Relaxed structures: amorphous Co72B18Ta10

A learned potential made each cell by melting and quenching, and DFT then relaxed it at 0 K.

A cell of the glass, with its volume free (18 B, 72 Co and 10 Ta atoms), relaxed in r2SCAN:
100
Lattice="10.165 0 0 0 10.165 0 0 0 10.165" pbc="T T T"
Co 6.213 1.613 0.343
B 0.818 4.753 0.294
B 6.644 7.392 0.446
Co 8.696 1.993 0.545
B 4.818 7.743 0.523
Co 5.18 3.936 0.603
Co 2.838 4.072 0.675
Co 0.002 0.074 0.876
Co 8.454 8.186 0.924
Co 1.347 8.23 1.117
Co 9.213 4.124 1.168
Ta 4.28 10.137 1.377
Co 2.349 6.067 1.573
Co 2.662 1.968 1.728
Co 7.351 5.83 1.694
B 0.541 1.775 1.794
B 4.666 2.286 1.834
Co 4.96 5.949 1.805
Ta 10.065 6.366 1.974
Ta 7.834 0.189 2.054
Co 1.049 3.779 2.221
Co 3.641 7.919 2.169
Co 6.098 8.369 2.205
Ta 6.887 3.233 2.276
Co 1.928 9.964 2.488
Co 3.78 4.07 2.873
Co 9.826 8.797 2.905
B 10.077 0.616 2.984
Co 5.78 0.905 3.009
Co 9.204 2.46 3.041
Co 7.985 7.387 3.321
B 3.407 6.336 3.502
Co 1.661 7.626 3.48
Co 8.766 4.833 3.606
Co 1.274 1.954 3.732
Co 1.735 5.077 3.928
Co 3.358 1.196 4.035
Co 6.294 4.932 4.033
Co 5.381 7.03 3.973
Co 5.073 2.766 4.278
B 0.249 3.646 4.311
Co 8.647 0.497 4.547
Co 6.641 9.118 4.502
Ta 3.589 8.869 4.58
Co 7.74 2.875 4.735
Co 0.005 6.441 4.7
Co 1.04 9.928 4.684
B 5.107 0.433 4.803
B 2.446 6.617 5.066
Co 3.983 5.223 5.215
Co 9.274 8.522 5.152
Co 2.211 3.246 5.516
Co 7.834 6.599 5.45
B 7.535 4.651 5.623
B 1.907 1.211 5.73
Co 6.651 1.17 5.748
Co 10.113 2.106 5.787
Co 9.481 4.484 6.004
Co 1.397 8.022 5.97
Co 5.826 3.729 6.175
Co 5.871 7.343 6.251
Ta 4.13 1.66 6.543
Co 1.525 5.447 6.554
Co 5.107 9.472 6.593
B 8.574 0.991 6.694
Co 7.722 9.276 6.687
B 0.817 3.518 7.089
Co 0.099 9.979 7.068
Co 7.814 2.966 7.159
Ta 3.372 7.088 7.231
Co 3.601 4.064 7.313
Ta 9.648 7.046 7.305
Co 2.593 9.773 7.347
Co 5.308 5.544 7.52
Co 7.646 5.345 7.619
Co 1.759 1.842 7.715
B 1.457 8.171 7.998
Co 6.194 1.012 8.07
B 6.354 9.139 8.128
Co 9.568 2.062 8.236
Co 5.717 3.34 8.503
Co 9.82 4.518 8.524
Co 1.941 4.154 8.745
Co 5.235 7.64 8.728
Co 7.62 7.655 8.719
Co 4.395 9.908 8.88
B 0.513 0.575 8.973
B 7.55 2.158 9.041
Ta 8.386 10.121 9.092
Co 1.298 6.382 9.277
Co 0.082 8.508 9.34
Ta 3.711 2.159 9.479
Co 3.831 5.713 9.475
Co 2.991 8.111 9.621
Co 7.628 3.974 9.74
Co 6.218 5.726 9.672
Co 8.898 6.109 9.852
Co 2.169 0.181 9.961
Co 0.906 2.444 10.121
Co 6.315 9.309 10.153

A cell of the glass, with its volume free (18 B, 72 Co and 10 Ta atoms), relaxed in r2SCAN:
100
Lattice="10.1864 0 0 0 10.1864 0 0 0 10.1864" pbc="T T T"
Co 4.279 0.936 0.001
Co 1.926 0.893 0.12
Co 5.639 2.705 0.281
Co 7.288 7.396 0.316
Co 1.247 4.781 0.511
Co 6.022 5.067 0.675
Co 1.889 7.014 0.678
Co 8.131 2.239 0.758
Co 0.517 9.334 0.766
Co 8.196 9.691 0.854
Co 0.605 2.49 0.997
Co 9.609 7.128 1.014
Ta 5.637 9.376 1.1
Co 3.577 5.176 1.26
B 9.618 0.86 1.432
Co 3.255 2.44 1.637
B 4.832 3.708 1.779
Co 9.531 4.537 1.856
Co 7.713 5.944 2.1
Co 3.593 7.828 2.106
Co 3.187 10.097 2.131
Co 5.608 6.967 2.165
Co 6.828 3.508 2.349
B 0.734 6.013 2.286
Co 7.284 0.875 2.605
Co 1.267 1.046 2.638
Co 7.457 8.403 2.763
Ta 1.748 3.819 2.862
Ta 1.106 8.322 2.968
Ta 4.999 1.563 3.084
Co 9.323 9.85 3.084
Ta 9.187 2.522 3.206
B 6.16 5.238 3.22
Co 2.565 6.179 3.463
Co 9.214 7.076 3.517
Co 4.386 4.245 3.645
Co 5.194 9.123 3.604
Co 8.103 4.748 4.116
B 7.031 6.67 4.061
Co 0.215 5.074 4.193
Co 2.783 1.992 4.313
Co 4.965 6.654 4.422
Co 3.09 8.432 4.414
Co 6.5 3.017 4.646
Co 1.001 0.221 4.704
Co 6.36 0.455 4.986
B 6.179 5.059 4.997
Co 8.649 1.018 5.119
Co 2.467 4.508 5.258
Co 1.011 6.947 5.311
Co 6.793 8.354 5.275
Co 9.439 8.826 5.265
B 8.426 3.029 5.39
Co 3.8 0.215 5.501
B 4.917 2.043 5.607
Ta 0.658 2.746 5.64
Co 8.48 6.596 5.642
B 4.812 8.5 5.646
Co 3.221 6.656 6.009
Co 4.788 4.194 6.229
Co 1.922 8.955 6.423
B 1.972 0.862 6.466
Co 7.519 4.478 6.488
Co 10.027 5.132 6.547
Co 3.148 2.513 6.636
Co 6.814 2.068 6.731
Co 10.128 0.303 6.914
Ta 5.869 6.574 6.903
B 7.925 8.005 6.984
Co 7.918 9.996 7.062
Co 5.532 10.151 7.091
Co 10.064 7.74 7.315
Co 8.975 2.528 7.391
Co 2.229 4.673 7.56
Co 4.073 8.336 7.567
B 0.432 3.809 7.923
B 3.697 6.135 7.887
Co 3.289 0.473 8.035
Co 5.003 2.311 8.064
B 8.916 4.496 8.114
Co 8.154 6.339 8.118
Co 1.198 1.97 8.155
Co 2.073 7.247 8.302
Co 6.545 8.406 8.539
Co 1.182 9.565 8.599
Co 7.057 3.738 8.752
Co 4.787 4.672 8.754
Co 0.285 5.804 8.874
B 4.891 9.495 9.036
B 6.517 5.945 9.131
Co 8.915 8.723 9.071
Ta 6.891 0.835 9.154
Co 9.584 0.908 9.415
B 2.803 5.571 9.408
Ta 2.929 3.143 9.488
B 0.538 7.831 9.51
Co 9.635 3.402 9.59
Ta 4.589 7.08 9.823
Co 3.019 9.027 10.01
Co 8.34 5.219 10.185

A cell of the glass, with its volume free (18 B, 72 Co and 10 Ta atoms), relaxed in r2SCAN:
100
Lattice="10.1952 0 0 0 10.1952 0 0 0 10.1952" pbc="T T T"
Ta 10.102 6.203 0.055
B 4.777 2.566 0.206
B 4.791 9.482 0.21
Co 5.641 7.117 0.353
Co 0.143 9.045 0.475
Co 9.993 3.121 0.565
Co 2.437 9.851 0.787
Co 2.213 2.082 0.927
Co 8.191 4.505 0.911
B 8.247 2.219 1.116
Ta 1.984 4.675 1.203
B 7.595 6.793 1.221
Co 6.595 9.083 1.159
Co 2.118 7.265 1.273
Co 6.377 2.845 1.446
Co 4.153 6.063 1.787
Ta 4.587 0.967 1.852
Co 4.122 8.469 1.884
Ta 10.118 0.938 2.018
Co 4.143 3.626 2.001
Co 6.316 5.076 2.179
Co 8.736 8.401 2.208
Co 7.336 0.822 2.323
Co 1.338 8.972 2.638
Co 0.019 4.44 2.687
Co 8.382 5.974 2.877
Co 6.191 7.361 3.043
B 5.599 9.367 2.982
Co 2.509 0.64 3.137
Co 1.961 3.008 3.243
Ta 8.247 3.11 3.313
Ta 0.435 6.778 3.287
B 3.012 4.757 3.467
Co 2.939 6.877 3.61
B 3.771 2.219 3.686
Co 5.658 3.027 3.885
Co 4.85 5.268 3.914
B 8.693 0.798 4.046
Co 7.202 9.486 4.08
Co 3.961 8.914 4.245
Co 9.709 9.221 4.223
Co 5.041 0.687 4.328
B 0.33 3.305 4.325
Co 0.562 1.22 4.451
Co 6.977 5.092 4.615
Co 1.56 5.044 4.852
Co 1.735 9.237 4.907
Co 7.011 1.56 5.144
Ta 8.152 7.468 5.067
Co 3.477 3.511 5.286
B 3.488 5.612 5.262
Co 2.778 1.27 5.381
Ta 9.285 4.859 5.521
Co 9.183 2.288 5.747
Co 0.432 7.12 5.755
Ta 5.304 7.178 5.793
Co 2.815 7.392 5.996
Co 8.521 0.022 6.082
Co 6.089 9.648 6.144
Co 1.186 3.04 6.257
Co 5.345 4.49 6.32
Co 4.984 1.894 6.363
B 9.794 8.773 6.387
Co 0.767 0.531 6.766
Co 7.326 3.241 6.843
Co 7.402 5.827 6.934
B 1.31 8.631 6.864
Ta 3.608 9.665 6.93
Co 3.116 5.21 7.239
Co 0.714 5.19 7.332
Co 7.46 8.248 7.532
Co 7.086 0.944 7.795
Co 2.574 1.879 7.767
Co 9.361 6.961 7.847
B 3.813 7.344 7.753
Co 9.315 1.94 8.089
Co 1.767 7.086 8.131
Co 5.491 6.393 8.245
Co 8.925 4.422 8.344
B 6.485 4.5 8.254
B 4.635 4.569 8.322
Co 9.394 9.589 8.295
Co 5.363 2.695 8.439
Co 5.506 9 8.515
Co 1.699 9.552 8.622
Co 1.022 3.389 8.798
B 1.836 5.194 9.051
B 7.293 9.617 9.17
Co 3.829 0.815 9.348
Co 7.531 2.866 9.44
Co 7.537 6.014 9.402
Co 3.301 3.535 9.461
Co 3.504 8.302 9.532
Co 0.783 1.12 9.573
Co 3.541 6.012 9.62
B 1.512 7.973 9.797
Co 8.31 8.109 9.921
Co 6.148 0.933 10.026
Co 8.583 0.589 10.16
Co 5.526 4.607 10.171
